Relaxed structures from a DFT study of the aqueous equilibrium [Mg(H2O)6]²⁺ + C5H7O2⁻ ⇌ [Mg(C5H7O2)(H2O)4]⁺ + 2 H2O; ligand, in any protonation state: acetylacetonate

They can include metastable forms and fragments. Learned potentials proposed many of the starting structures.

A dissolved species (5 C, 15 H, 1 Mg and 6 O atoms, charge +1, singlet), relaxed in B3LYP-D4 in a continuum of water:
27
pbc="F F F"
Mg -0.105 0.587 -1.18
C 0.967 -3.118 0.804
C 0.499 -1.693 0.641
O 0.467 -1.239 -0.553
C 0.131 -0.957 1.787
C -0.325 0.379 1.789
C -0.676 1.032 3.102
O -0.467 1.095 0.742
H 0.975 -3.445 1.851
H 0.311 -3.784 0.219
H 1.982 -3.217 0.383
H 0.207 -1.461 2.75
H -1.725 1.369 3.071
H -0.053 1.932 3.237
H -0.535 0.363 3.96
O 0.239 0.158 -3.211
O 1.904 1.267 -1.148
O -0.742 2.492 -1.768
O -2.078 -0.105 -1.527
H -0.436 2.87 -2.608
H 2.071 2.219 -1.058
H -2.794 0.55 -1.548
H -0.328 -0.495 -3.65
H -2.399 -0.818 -0.953
H 2.494 0.841 -0.506
H 1.143 -0.044 -3.497
H -0.728 3.221 -1.129

A dissolved species (5 C, 13 H, 1 Mg and 5 O atoms, charge +1, singlet), relaxed in B3LYP-D4 in a continuum of water:
24
pbc="F F F"
Mg 0.827 1.075 -0.414
C -0.39 -1.388 2.921
C -0.319 -0.871 1.507
O 0.454 0.126 1.302
C -1.088 -1.496 0.502
C -1.108 -1.114 -0.852
C -1.981 -1.866 -1.822
O -0.422 -0.148 -1.34
H 0.619 -1.696 3.243
H -1.08 -2.234 3.028
H -0.706 -0.571 3.59
H -1.714 -2.338 0.798
H -2.536 -2.685 -1.345
H -1.356 -2.273 -2.634
H -2.694 -1.165 -2.286
O 0.135 2.836 0.332
O 1.247 1.965 -2.232
O 2.822 0.762 -0.188
H -0.061 2.982 1.271
H 0.288 3.71 -0.061
H 1.747 2.793 -2.307
H 0.557 2.008 -2.913
H 3.53 1.135 -0.735
H 3.232 0.454 0.634

A dissolved species (5 C, 15 H, 1 Mg and 6 O atoms, charge +1, singlet), relaxed in B3LYP-D4 in a continuum of water:
27
pbc="F F F"
Mg 0.459 1.194 -0.192
C -2.696 -1.571 -1.309
C -1.463 -1.049 -0.614
O -1.102 0.138 -0.913
C -0.788 -1.881 0.305
C 0.382 -1.534 1.012
C 0.997 -2.538 1.955
O 0.979 -0.408 0.914
H -2.957 -2.591 -1.001
H -3.544 -0.898 -1.097
H -2.533 -1.55 -2.399
H -1.199 -2.876 0.475
H 2.035 -2.739 1.644
H 0.439 -3.483 1.99
H 1.042 -2.104 2.967
O -0.644 2.01 1.425
O 2.053 2.384 0.499
O -0.162 2.834 -1.338
O 1.729 0.587 -1.773
H -1.33 2.665 1.216
H -1.067 1.38 2.029
H 2.964 2.09 0.341
H 2.035 2.691 1.419
H 0.474 3.528 -1.572
H -0.691 2.68 -2.137
H 2.291 -0.188 -1.615
H 2.296 1.229 -2.23

A dissolved species (5 C, 15 H, 1 Mg and 6 O atoms, charge +1, singlet), relaxed in B3LYP-D4 in a continuum of water:
27
pbc="F F F"
Mg -1.05 0.711 0.248
C 0.681 -3.267 0.376
C 0.595 -1.777 0.159
O -0.522 -1.225 0.444
C 1.724 -1.088 -0.332
C 1.792 0.302 -0.57
C 3.08 0.896 -1.083
O 0.827 1.115 -0.378
H 1.665 -3.678 0.113
H -0.095 -3.767 -0.226
H 0.463 -3.492 1.433
H 2.619 -1.675 -0.536
H 3.435 1.66 -0.371
H 3.866 0.145 -1.23
H 2.886 1.412 -2.038
O -3.036 0.405 0.878
O -1.79 0.337 -1.706
O -1.509 2.746 0.04
O -0.586 1.103 2.273
H -1.967 1.093 -2.287
H -2.425 3.015 -0.133
H -3.638 -0.093 0.304
H -0.416 0.342 2.851
H -0.961 3.288 -0.55
H -1.295 -0.296 -2.25
H -3.203 0.081 1.777
H -1.138 1.706 2.794

A dissolved species (5 C, 17 H, 1 Mg and 7 O atoms, charge +1, singlet), relaxed in B3LYP-D4 in a continuum of water:
30
pbc="F F F"
Mg -1.329 0.913 0.53
C -0.464 -2.883 -1.266
C 0.201 -1.628 -0.745
O -0.575 -0.746 -0.267
C 1.609 -1.536 -0.831
C 2.446 -0.475 -0.424
C 3.937 -0.626 -0.624
O 2.058 0.623 0.104
H -1.048 -3.346 -0.453
H -1.179 -2.608 -2.059
H 0.251 -3.616 -1.662
H 2.112 -2.398 -1.268
H 4.215 -1.583 -1.085
H 4.443 -0.532 0.352
H 4.302 0.202 -1.254
O 0.179 0.795 1.988
O -0.059 1.998 -0.748
O -2.613 -0.065 1.873
O -2.904 0.884 -0.855
O -2.086 2.727 1.255
H 0.349 1.555 2.565
H 0.992 0.687 1.425
H 0.081 2.949 -0.621
H 0.818 1.562 -0.571
H -3.36 -0.572 1.517
H -2.212 -0.633 2.55
H -2.758 0.387 -1.675
H -3.316 1.72 -1.125
H -2.574 2.733 2.094
H -1.517 3.512 1.278

A dissolved species (5 C, 17 H, 1 Mg and 7 O atoms, charge +1, singlet), relaxed in B3LYP-D4 in a continuum of water:
30
pbc="F F F"
Mg 0.715 -1.176 -1.02
C 0.336 -0.138 3.131
C -0.045 0.319 1.74
O 0.372 -0.404 0.785
C -0.821 1.495 1.616
C -1.307 2.11 0.443
C -2.111 3.383 0.586
O -1.133 1.689 -0.752
H -0.045 0.522 3.921
H 1.435 -0.195 3.203
H -0.05 -1.158 3.292
H -1.076 1.991 2.553
H -2.23 3.703 1.63
H -3.106 3.235 0.135
H -1.617 4.187 0.014
O 2.761 -1.507 -0.678
O 1.006 -2.035 -2.91
O 0.333 -3.1 -0.29
O -1.29 -0.838 -1.575
O 1.178 0.757 -1.681
H 3.016 -2.199 -0.047
H 3.308 -0.738 -0.453
H 1.896 -2.047 -3.297
H 0.408 -1.793 -3.635
H -0.025 -3.782 -0.879
H -0.155 -3.187 0.544
H -1.963 -1.392 -1.152
H -1.434 0.084 -1.231
H 1.255 0.933 -2.631
H 0.393 1.28 -1.363

A dissolved species with 12 outer waters (5 C, 39 H, 1 Mg and 18 O atoms, charge +1, singlet), relaxed in B3LYP-D4 in a continuum of water:
63
pbc="F F F"
Mg -0.099 -0.045 0.253
C 0.202 -3.649 2.72
C 0.002 -2.193 2.391
O -0.003 -1.886 1.152
C -0.171 -1.265 3.437
C -0.395 0.116 3.274
C -0.57 0.983 4.494
O -0.458 0.706 2.14
H 0.214 -3.843 3.8
H -0.604 -4.239 2.253
H 1.15 -3.993 2.275
H -0.145 -1.649 4.456
H -1.51 1.55 4.409
H 0.249 1.721 4.529
H -0.572 0.405 5.426
O 0.316 -0.81 -1.67
O 2 0.13 0.607
O -0.034 1.911 -0.539
O -2.123 -0.313 -0.098
H -0.628 2.147 -1.295
H 2.4 0.694 -0.09
H -2.741 0.377 -0.441
H -0.266 -0.548 -2.425
H -2.439 -1.183 -0.434
H 2.436 -0.75 0.491
H 1.239 -0.754 -2.012
H -0.124 2.618 0.138
O 2.638 1.947 -1.471
H 1.693 2.105 -1.257
H 3.154 2.574 -0.907
O 2.948 -0.58 -2.463
H 2.997 0.373 -2.212
H 3.197 -0.634 -3.398
O 3.116 -2.246 -0.22
H 3.151 -1.807 -1.099
H 2.358 -2.85 -0.281
O 4.032 3.494 0.313
H 3.841 4.444 0.286
H 3.537 3.152 1.101
O -0.043 3.304 1.825
H -0.653 3.936 2.233
H -0.348 2.396 2.099
O -1.304 -0.084 -3.746
H -2.123 -0.651 -3.712
H -0.927 -0.205 -4.631
O -2.782 -2.796 -1.104
H -1.872 -3.194 -1.078
H -3.362 -3.408 -0.628
O -3.464 -1.667 -3.501
H -3.287 -2.12 -2.64
H -4.281 -1.166 -3.36
O -0.149 -3.514 -0.987
H 0.091 -2.741 -1.538
H -0.061 -3.112 -0.087
O -3.728 1.701 -1.001
H -4.512 1.422 -1.496
H -3.101 2.045 -1.679
O -1.663 2.354 -2.661
H -1.553 3.095 -3.274
H -1.534 1.523 -3.188
O 2.566 2.356 2.341
H 2.395 1.494 1.909
H 1.707 2.824 2.272
